Relaxed surfaces of Sn4P3S (Pm-3m)

Miller indices refer to the conventional cell with roughly a = 5.6 Å. A slab's termination, or an adsorbate's site, needn't be the most stable one. Unless it was free, the lattice is the bulk crystal's, which may come from another functional.

A (100) slab (9 P, 3 S and 12 Sn atoms), relaxed in r2SCAN with the first 8 atoms held:
24
Lattice="5.6002 0 0 0 5.6002 0 0 0 28.2806" pbc="T T F"
Sn 0 0 12.74
P 2.8 0 12.74
P 0 2.8 12.74
Sn 2.8 2.8 12.74
P 0 0 15.54
Sn 2.8 0 15.54
Sn 0 2.8 15.54
S 2.8 2.8 15.54
P 2.8 0 7.042
P 0 2.8 7.042
Sn 2.8 2.8 7.066
Sn 0 0 7.232
Sn 2.8 0 9.777
Sn 0 2.8 9.777
S 2.8 2.8 9.782
P 0 0 9.904
P 2.8 0 18.429
P 0 2.8 18.429
Sn 0 0 18.483
Sn 2.8 2.8 18.494
Sn 2.8 0 21.1
Sn 0 2.8 21.1
S 2.8 2.8 21.183
P 0 0 21.253

A (310) slab (18 P, 6 S and 24 Sn atoms), relaxed in r2SCAN with the first 16 atoms held:
48
Lattice="5.6002 0 0 0 17.7095 0 0 0 24.0202" pbc="T T F"
Sn 0 5.313 10.682
S 2.8 5.313 10.682
Sn 0 14.168 10.682
P 2.8 14.168 10.682
P 0 2.656 11.567
Sn 2.8 2.656 11.567
P 0 11.511 11.567
Sn 2.8 11.511 11.567
Sn 0 0 12.453
S 2.8 0 12.453
Sn 0 8.855 12.453
P 2.8 8.855 12.453
P 0 6.198 13.338
Sn 2.8 6.198 13.338
P 0 15.053 13.338
Sn 2.8 15.053 13.338
P 2.8 6.997 7.106
Sn 0 15.886 7.083
S 2.8 15.89 7.179
Sn 0 6.923 7.297
P 0 4.388 8.129
Sn 2.8 4.532 8.066
P 0 13.363 8.129
Sn 2.8 13.427 8.113
P 2.8 1.767 9.033
S 2.8 10.634 9.029
Sn 0 10.71 9.004
Sn 0 1.828 9.09
Sn 2.8 8.014 9.534
Sn 2.8 16.853 9.546
P 0 16.783 9.653
P 0 7.891 9.789
P 2.8 3.55 14.311
Sn 0 3.54 14.439
S 2.8 12.448 14.393
Sn 0 12.425 14.549
Sn 2.8 0.846 15.004
P 0 0.881 14.994
Sn 2.8 9.65 14.97
P 0 9.736 15.068
Sn 0 15.894 15.834
Sn 0 6.957 15.871
P 2.8 15.972 15.912
S 2.8 7.023 15.966
Sn 2.8 4.458 16.815
P 0 4.516 16.866
P 0 13.51 16.94
Sn 2.8 13.51 16.889

A (210) slab (15 P, 5 S and 20 Sn atoms), relaxed in r2SCAN with the first 12 atoms held:
40
Lattice="5.6002 0 0 0 12.5225 0 0 0 26.8025" pbc="T T F"
Sn 0 2.505 12.149
P 2.8 2.505 12.149
P 0 8.766 12.149
Sn 2.8 8.766 12.149
P 0 0 13.401
Sn 2.8 0 13.401
Sn 0 6.261 13.401
S 2.8 6.261 13.401
P 0 3.757 14.654
Sn 2.8 3.757 14.654
Sn 0 10.018 14.654
P 2.8 10.018 14.654
Sn 0 12.458 7.34
P 2.8 12.512 7.289
Sn 0 3.794 8.345
Sn 2.8 10.152 8.433
S 2.8 3.795 8.451
P 0 10.042 8.478
Sn 2.8 1.434 9.497
P 0 1.37 9.592
P 2.8 7.524 9.751
Sn 0 7.602 9.785
Sn 2.8 5.02 10.74
P 0 4.978 10.788
Sn 0 11.221 10.887
S 2.8 11.234 10.895
Sn 0 1.135 15.943
S 2.8 1.293 15.918
Sn 2.8 7.508 15.905
P 0 7.551 15.872
P 0 11.248 16.976
Sn 2.8 11.144 17.128
P 2.8 4.916 17.159
Sn 0 4.741 17.287
P 0 2.321 18.212
Sn 2.8 2.489 18.392
Sn 0 8.442 18.399
S 2.8 8.618 18.42
Sn 2.8 6.159 19.505
P 0 6.039 19.562

A (111) slab (12 P, 4 S and 16 Sn atoms), relaxed in r2SCAN with the first 12 atoms held:
32
Lattice="7.9199 0 0 3.96 6.8589 0 0 0 27.2132" pbc="T T F"
P 1.98 1.143 11.99
P 5.94 1.143 11.99
P 3.96 4.573 11.99
S 7.92 4.573 11.99
Sn 0 0 13.607
Sn 3.96 0 13.607
Sn 1.98 3.429 13.607
Sn 5.94 3.429 13.607
S 3.96 2.286 15.223
P 7.92 2.286 15.223
P 5.94 5.716 15.223
P 9.9 5.716 15.223
Sn 3.96 4.597 7.277
Sn 7.92 4.645 7.3
P 5.922 3.609 8.798
P 9.918 3.609 8.798
S 3.96 6.803 8.806
P 7.92 6.782 8.937
Sn 3.96 2.268 10.349
Sn 7.92 2.29 10.34
Sn 5.916 5.781 10.295
Sn 9.924 5.781 10.295
Sn 1.991 1.217 16.917
Sn 5.929 1.217 16.917
Sn 3.96 4.626 16.89
Sn 7.92 4.607 16.89
P 5.94 3.577 18.264
P 9.9 3.577 18.264
P 7.92 6.729 18.481
S 3.96 6.765 18.591
Sn 5.968 5.613 19.966
Sn 9.872 5.613 19.966
